Relaxed surfaces of ScFeC (P42/mmc)

Miller indices refer to the conventional cell with roughly a = 3.6 Å, c = 6.2 Å. A slab's termination, or an adsorbate's site, needn't be the most stable one. Unless it was free, the lattice is the bulk crystal's, which may come from another functional.

A (101) slab (32 C, 32 Fe and 32 Sc atoms, net moment 0.5 μB), relaxed in r2SCAN:
96
Lattice="8.0353 0 0 1.5262 12.9167 0 0 0 27.3932" pbc="T T F"
Fe 3.374 8.449 7.924
Fe 2.237 10.617 7.865
Sc 1.945 4.886 8.398
Sc 8.27 8.272 8.385
Sc 6.481 11.477 8.402
Sc 3.494 1.712 8.455
C 4.293 10.231 8.604
C 2.365 7.209 8.828
C 8.678 10.524 8.787
C 5.458 0.724 8.872
C 3.897 3.929 8.89
Fe 5.485 8.81 9.07
Fe 3.734 11.996 9.066
C 1.552 0.753 9.206
C 8.012 4.026 9.216
C 6.395 7.245 9.195
Fe 7.38 5.722 9.347
Fe 0.873 2.44 9.355
Sc 5.957 2.979 9.723
Sc 4.382 6.156 9.76
Sc 9.04 12.717 9.759
Sc 2.505 9.405 10.106
Fe 1.405 6.728 10.397
Fe 7.761 10.097 10.401
Fe 4.755 0.314 10.552
Fe 3.151 3.565 10.567
Sc 5.028 10.687 11.408
Sc 1.948 0.893 11.476
Sc 8.321 4.161 11.526
Sc 6.68 7.457 11.479
Fe 7.142 1.564 12.096
C 6.3 3.16 12.132
Fe 5.498 4.779 12.089
C 4.684 6.396 12.131
C 8.775 6.434 12.077
C 7.1 9.69 12.05
C 9.472 12.861 12.125
C 2.342 3.164 12.166
Fe 3.885 8.016 12.194
Fe 2.259 11.261 12.216
C 5.491 12.858 12.173
C 3.085 9.644 12.265
Sc 4.343 2.168 12.925
Sc 2.73 5.392 12.933
Sc 7.498 11.865 12.853
Sc 1.074 8.651 12.964
Fe 6.307 9.283 13.65
Fe 1.513 2.752 13.727
Fe 7.982 6.056 13.676
Fe 4.689 12.443 13.749
Sc 0.354 0.162 14.448
Sc 6.743 3.4 14.485
Sc 5.132 6.635 14.475
Sc 3.501 9.858 14.543
C 7.903 12.072 15.127
Fe 5.567 0.779 15.204
C 7.145 5.639 15.226
C 5.506 8.864 15.225
Fe 8.738 10.461 15.176
C 0.69 2.364 15.313
C 4.773 2.4 15.258
Fe 3.967 4.019 15.309
C 3.175 5.642 15.274
Fe 2.323 7.235 15.296
C 1.53 8.863 15.274
C 3.901 12.041 15.35
Sc 1.155 4.609 15.903
Sc 7.523 7.92 15.917
Sc 2.764 1.363 15.952
Sc 5.969 11.031 15.991
Fe 6.344 5.235 16.826
Fe 4.72 8.495 16.848
Fe 7.976 2.023 16.94
Fe 3.246 11.638 17
Sc 8.489 12.321 17.285
Sc 5.125 2.645 17.612
Sc 1.961 9.017 17.637
Sc 3.535 5.843 17.672
Fe 8.584 6.363 18.01
Fe 2.227 3.148 18.13
C 3.127 1.565 18.218
C 1.495 4.814 18.203
C 7.927 8.055 18.183
Fe 7.277 9.725 18.345
Fe 5.514 12.89 18.296
C 5.62 4.895 18.504
C 4.017 8.081 18.527
C 7.109 1.578 18.575
C 2.324 11.211 18.606
C 6.703 11.479 18.794
Sc 1.2 0.588 18.959
Sc 7.581 3.883 18.953
Sc 5.989 7.101 18.951
Sc 4.515 10.241 19
Fe 6.078 0.348 19.476
Fe 8.773 11.122 19.537

A (101) slab (16 C, 16 Fe and 16 Sc atoms), relaxed in r2SCAN with the first 20 atoms held:
48
Lattice="7.232 0 0 3.616 7.1757 0 0 0 26.6124" pbc="T T F"
Sc 3.616 2.193 11.354
Sc 7.232 2.193 11.354
C 1.808 3.531 12.135
C 5.424 3.531 12.135
C 3.616 7.119 12.135
Fe 5.424 7.119 12.135
C 7.232 7.119 12.135
Fe 9.04 7.119 12.135
Sc 3.616 4.87 12.916
Sc 7.232 4.87 12.916
Fe 1.808 2.62 13.697
Fe 5.424 2.62 13.697
Sc 3.616 0.371 14.477
Sc 7.232 0.371 14.477
C 1.808 1.709 15.258
C 5.424 1.709 15.258
C 3.616 5.297 15.258
Fe 5.424 5.297 15.258
C 7.232 5.297 15.258
Fe 9.04 5.297 15.258
Fe 5.988 6.728 7.838
Fe 8.476 6.728 7.838
Sc 3.616 3.724 8.386
Sc 7.232 3.842 8.439
C 3.616 1.218 8.509
C 5.397 5.258 8.803
C 9.067 5.258 8.803
Fe 1.81 1.575 9.03
Fe 5.422 1.576 9.029
C 7.232 1.678 9.128
Sc 3.616 6.593 9.809
Sc 7.232 6.456 10.037
Fe 5.347 4.321 10.468
Fe 9.117 4.321 10.468
Sc 3.615 3.06 15.921
Sc 7.233 3.059 15.924
Fe 1.808 0.802 16.851
Fe 5.424 0.803 16.851
Sc 3.617 5.723 17.641
Sc 7.231 5.724 17.642
Fe 1.808 3.346 18.119
Fe 5.424 3.338 18.114
C 3.616 3.453 18.224
C 7.232 3.452 18.225
C 5.424 7.127 18.499
C 9.04 7.129 18.499
Sc 3.615 1.271 18.961
Sc 7.233 1.271 18.961

A (001) slab (16 C, 16 Fe and 16 Sc atoms, net moment 1.5 μB), relaxed in r2SCAN:
48
Lattice="5.1138 0 0 0 10.2276 0 0 0 27.2959" pbc="T T F"
Sc 5.027 0.026 7.637
Sc 2.623 7.667 7.636
Fe 0.121 7.734 8.935
C 3.836 8.944 8.975
Fe 2.441 10.159 8.959
C 1.063 1.136 9.077
C 1.492 6.518 9.073
C 3.832 3.834 9.361
Fe 4.943 2.437 9.489
Fe 2.718 5.224 9.508
Sc 2.426 2.402 10.446
Sc 0.127 5.256 10.449
Sc 2.578 7.811 10.688
Sc 5.086 10.084 10.688
Fe 5.075 2.576 11.967
C 1.278 3.834 11.993
Fe 2.595 5.092 11.966
C 3.809 1.273 12.09
C 3.86 6.395 12.093
Fe 5.101 7.688 12.258
C 1.278 8.948 12.275
Fe 2.569 10.208 12.265
Sc 2.503 2.547 13.571
Sc 0.054 5.124 13.571
Sc 5.06 0.01 13.725
Sc 2.611 7.661 13.725
Fe 0.012 2.577 15.031
C 3.835 3.837 15.02
Fe 2.544 5.096 15.038
C 1.252 1.284 15.206
C 1.303 6.389 15.203
Fe 0.039 7.692 15.33
C 3.835 8.951 15.303
Fe 2.518 10.208 15.329
Sc 2.529 2.7 16.608
Sc 0.021 4.973 16.608
Sc 4.983 0.155 16.85
Sc 2.684 7.528 16.847
Fe 2.386 0.12 17.807
Fe 0.161 7.56 17.788
C 1.275 8.951 17.935
C 3.62 1.421 18.219
C 4.049 6.267 18.223
Fe 4.998 2.626 18.337
C 1.279 3.84 18.321
Fe 2.678 5.05 18.361
Sc 2.47 2.531 19.659
Sc 0.067 5.117 19.66

A (201) slab (24 C, 24 Fe and 24 Sc atoms), relaxed in r2SCAN:
72
Lattice="7.232 0 0 3.616 12.9125 0 0 0 25.314" pbc="T T F"
Fe 1.792 2.694 8.085
Sc 7.223 9.316 8.136
Sc 3.557 9.225 8.15
C 5.381 10.62 8.326
C 9.023 10.699 8.262
Fe 4.824 5.128 8.535
Fe 2.396 5.163 8.461
C 3.584 6.885 8.842
Sc 3.697 12.178 8.834
C 1.761 1.003 8.852
Sc 7.063 12.212 8.85
Fe 5.38 7.324 9.33
Fe 9.014 7.327 9.322
C 7.198 7.465 9.383
C 1.771 3.925 9.673
Sc 7.08 2.325 9.765
Sc 3.671 2.368 9.792
C 5.388 3.976 9.859
Fe 9.037 10.342 10.094
Fe 5.352 10.242 10.154
Sc 7.208 5.395 10.43
Fe 1.762 0.477 10.676
Sc 3.567 5.338 10.761
Fe 5.379 0.305 10.937
C 3.569 0.326 10.959
C 7.187 0.325 10.952
Sc 3.572 8.399 11.496
Sc 7.201 8.407 11.454
Fe 1.725 3.338 11.557
Fe 5.424 3.422 11.672
C 9.014 9.895 11.895
C 5.372 9.864 11.976
Sc 7.188 11.338 12.301
Sc 3.58 11.352 12.293
C 7.191 6.352 12.564
Fe 8.999 6.398 12.648
C 3.575 6.45 12.743
Fe 5.383 6.404 12.659
Sc 3.572 1.464 13.006
Sc 7.196 1.45 13.014
C 1.756 2.939 13.331
C 5.398 2.907 13.413
Fe 9.04 9.38 13.635
Sc 7.188 4.403 13.811
Fe 5.341 9.465 13.75
Sc 3.585 4.395 13.853
C 7.185 12.477 14.348
C 3.571 12.477 14.355
Fe 8.995 12.497 14.37
Sc 7.183 7.464 14.546
Fe 5.378 12.325 14.631
Sc 3.592 7.407 14.876
Fe 5.421 2.461 15.213
Fe 1.736 2.56 15.153
C 9.004 8.826 15.448
Sc 7.286 10.434 15.515
Sc 3.464 10.477 15.542
C 5.386 8.877 15.633
C 3.582 5.337 15.923
Fe 1.764 5.478 15.976
Fe 5.398 5.476 15.985
Sc 3.447 0.59 16.457
Sc 7.313 0.624 16.473
C 7.2 5.918 16.465
C 5.377 11.8 16.455
Fe 6.013 7.64 16.846
Fe 8.44 7.675 16.773
C 5.408 2.104 17.045
C 1.765 2.182 16.981
Sc 3.607 3.487 17.171
Sc 7.173 3.578 17.157
Fe 5.408 10.109 17.223

A (113) slab (28 C, 28 Fe and 28 Sc atoms), relaxed in r2SCAN with the first 30 atoms held:
84
Lattice="5.1138 0 0 0 19.7235 0 0 0 25.747" pbc="T T F"
Sc 0 2.921 11.066
Sc 2.557 12.783 11.066
C 1.278 4.89 11.467
Fe 2.557 9.821 11.467
C 3.835 14.751 11.467
Fe 0 19.682 11.467
Sc 2.557 6.858 11.869
Sc 0 16.72 11.869
Fe 2.557 3.895 12.271
C 1.278 8.826 12.271
Fe 0 13.757 12.271
C 3.835 18.688 12.271
Sc 2.557 0.933 12.673
Sc 0 10.794 12.673
C 3.835 2.901 13.074
Fe 0 7.832 13.074
C 1.278 12.763 13.074
Fe 2.557 17.694 13.074
Sc 0 4.869 13.476
Sc 2.557 14.731 13.476
Fe 0 1.906 13.878
C 3.835 6.837 13.878
Fe 2.557 11.768 13.878
C 1.278 16.699 13.878
Sc 2.557 8.806 14.28
Sc 0 18.667 14.28
C 1.278 0.912 14.681
Fe 2.557 5.843 14.681
C 3.835 10.774 14.681
Fe 0 15.705 14.681
Fe 2.585 0.323 7.781
Sc 4.673 7.078 7.796
Fe 0.028 10.185 7.781
Sc 2.116 16.94 7.796
C 0.998 8.752 8.244
C 3.555 18.614 8.244
Fe 0.212 4.005 8.446
Fe 2.769 13.867 8.446
C 1.08 5.757 8.573
C 3.636 15.618 8.573
Sc 5.065 0.675 8.807
Sc 2.509 10.537 8.807
C 4.04 2.778 8.954
Fe 2.09 7.392 8.971
C 1.484 12.639 8.954
Fe 4.647 17.254 8.971
Sc 2.764 4.675 9.576
Sc 0.207 14.537 9.576
Fe 2.594 1.852 9.655
Fe 0.038 11.714 9.655
C 3.699 6.839 9.791
C 1.142 16.701 9.792
Fe 0.14 5.869 10.334
Fe 2.696 15.73 10.334
Sc 5.032 8.766 10.361
Sc 2.475 18.628 10.361
C 1.315 0.932 10.636
C 3.872 10.794 10.636
Sc 2.53 2.954 15.014
Sc 5.086 12.816 15.014
C 1.271 4.855 15.556
C 3.828 14.717 15.556
Fe 5.015 9.858 15.731
Fe 2.458 19.72 15.731
Sc 0.062 6.825 15.82
Sc 2.619 16.687 15.82
C 1.312 8.822 16.339
C 3.869 18.683 16.339
Fe 5.093 3.828 16.358
Fe 2.536 13.69 16.358
Sc 4.911 1.035 16.553
Sc 2.354 10.897 16.553
C 3.649 2.923 17.109
Fe 2.726 7.914 17.096
C 1.092 12.785 17.109
Fe 0.169 17.776 17.096
Sc 2.76 5.045 17.361
Sc 0.203 14.907 17.361
Fe 2.366 1.74 17.505
Fe 4.922 11.602 17.505
C 4.085 6.866 17.754
C 1.528 16.728 17.754
Sc 0.157 8.597 18.229
Sc 2.713 18.459 18.229
